Relaxed surfaces of Zn2PdO4 (P4122)

Miller indices refer to the conventional cell with roughly a = 6.0 Å, c = 8.5 Å. A slab's termination, or an adsorbate's site, needn't be the most stable one. Unless it was free, the lattice is the bulk crystal's, which may come from another functional.

A (113) slab (80 O, 20 Pd and 40 Zn atoms), relaxed in r2SCAN with the first 50 atoms held:
140
Lattice="8.5198 0 0 4.2599 15.3135 0 0 0 25.7673" pbc="T T F"
O 9.555 14.268 10.806
Zn 4.26 8.158 11.007
O 0.954 1.971 11.172
O 7.566 9.532 11.236
O 5.454 1.977 11.339
Pd 7.447 1.989 11.288
Pd 9.593 9.632 11.297
O 3.066 9.683 11.306
Zn 6.404 11.109 11.586
O 9.714 4.927 11.834
Pd 3.187 4.915 11.884
O 11.586 12.535 11.867
Pd 9.593 12.585 11.875
O 7.566 12.685 11.937
O 5.214 4.933 12
Zn 4.26 14.06 12.165
Zn 5.262 0.257 12.432
O 9.555 7.95 12.366
O 3.225 0.078 12.508
O 7.397 0.356 12.494
Zn 7.517 7.809 12.501
O 5.382 7.827 12.617
Zn 2.116 1.675 12.76
O 9.642 10.835 12.903
O 7.397 2.993 13.025
O 3.225 3.271 13.011
Zn 3.258 10.853 13.019
Zn 5.262 3.092 13.088
O 5.295 10.713 13.153
Zn 8.52 4.603 13.354
O 9.474 13.73 13.519
O 3.306 5.977 13.583
Pd 5.333 6.077 13.644
Pd 7.447 13.748 13.635
O 7.326 6.128 13.653
O 5.454 13.735 13.686
Zn 2.144 7.554 13.933
O 5.454 1.372 14.181
Pd 7.447 1.36 14.231
Pd 5.333 9.03 14.222
O 7.326 8.979 14.214
O 0.954 1.378 14.347
O 3.306 9.13 14.284
Zn 8.52 10.505 14.512
O 5.295 4.395 14.713
Zn 3.258 4.254 14.848
Zn 5.262 12.016 14.779
O 7.397 12.115 14.841
O 11.744 11.836 14.855
O 9.642 4.272 14.964
O 7.218 4.13 7.233
O 9.685 12.151 7.215
Pd 5.272 4.147 7.361
O 3.398 4.323 7.372
Pd 11.525 12.015 7.376
O 5.045 12.077 7.353
O 3.408 7.177 7.791
O 7.247 7.351 7.833
O 5.248 0.322 7.871
Zn 8.137 5.663 7.91
O 5.558 14.968 7.935
Zn 5.332 7.274 7.957
Zn 7.614 15.055 7.975
O 5.41 1.814 8.128
Zn 7.471 2.534 8.309
O 3.395 10.272 8.272
Zn 2.431 8.638 8.446
O 7.388 10.102 8.359
Zn 5.485 10.407 8.408
O 0.919 2.448 8.478
Zn 8.461 11.657 8.613
Pd 3.204 5.509 8.901
O 5.225 5.464 8.886
Pd 5.359 13.246 8.935
O 11.845 13.208 8.942
O 7.354 13.272 8.907
O 9.713 5.541 8.988
Zn 10.633 14.726 9.258
Pd 1.09 0.827 9.538
Pd 7.435 8.484 9.49
O 5.449 8.589 9.481
O 3.057 0.837 9.627
O 7.587 0.91 9.593
O 9.48 8.48 9.651
Zn 4.3 2.314 9.776
Zn 9.55 3.754 10.009
O 3.145 3.904 10.142
O 5.261 11.575 10.083
O 7.448 3.618 10.153
Zn 3.291 11.372 10.169
O 9.672 11.385 10.265
Zn 6.407 5.22 10.487
O 5.445 14.394 10.602
O 3.139 6.56 10.668
O 7.486 6.818 10.66
Zn 7.502 14.399 10.687
Zn 9.517 6.624 10.757
Zn 10.654 13.421 15.027
O 5.413 7.288 15.262
Zn 5.215 14.875 15.331
O 9.499 7.096 15.44
Zn 7.531 7.269 15.35
O 7.399 14.758 15.434
O 11.712 15.026 15.366
Zn 4.365 1.076 15.757
O 7.557 2.438 15.949
O 5.211 10.2 15.876
O 3.049 2.511 15.962
Pd 1.076 2.562 15.994
O 9.706 10.047 16.021
Pd 3.168 10.159 16.022
Zn 6.302 3.954 16.35
Pd 9.588 5.445 16.598
O 3.052 5.451 16.567
O 7.565 5.466 16.61
Pd 7.49 13.09 16.605
O 9.491 13.118 16.643
O 5.477 13.202 16.56
Zn 4.212 7.01 16.902
O 0.862 0.929 17.102
Zn 9.743 8.235 17.123
Zn 6.659 9.961 17.079
Zn 7.312 0.796 17.163
O 3.12 8.558 17.158
O 7.663 8.386 17.269
O 5.317 0.939 17.493
O 1.314 3.717 17.596
Zn 3.401 3.755 17.583
Zn 9.581 11.297 17.564
Zn 3.876 12.901 17.58
O 5.199 3.362 17.75
O 11.495 11.253 17.707
O 7.66 11.43 17.708
Zn 2.258 0.144 17.848
O 9.298 6.589 18.194
Pd 7.253 6.662 18.181
O 5.413 6.595 18.343
O 7.653 14.161 18.326
Pd 9.643 14.401 18.251
O 11.591 14.471 18.283
